Relaxed crystal structures

Ca4HfTiO8 (Pnnm), relaxed in HSE06:
{"group": "Pnnm", "cell": {"a": 5.677, "b": 9.718, "c": 6.4}, "sites": [["Ca", "8h", 0.0706, 0.3197, 0.248], ["Hf", "2a", 0, 0, 0], ["Ti", "2b", 0, 0, 0.5], ["O", "8h", 0.2228, 0.045, 0.2582], ["O", "4g", 0.136, 0.8055, 0], ["O", "4g", 0.3724, 0.3159, 0]]}

CaYScO4 (Pnma), relaxed in HSE06:
{"group": "Pnma", "cell": {"a": 9.439, "b": 3.248, "c": 11.495}, "sites": [["Ca", "4c", 0.7496, 0.25, 0.6475], ["Sc", "4c", 0.4352, 0.25, 0.1101], ["Y", "4c", 0.4066, 0.25, 0.6116], ["O", "4c", 0.2329, 0.25, 0.1844], ["O", "4c", 0.131, 0.25, 0.488], ["O", "4c", 0.4944, 0.25, 0.7954], ["O", "4c", 0.426, 0.25, 0.4167]]}
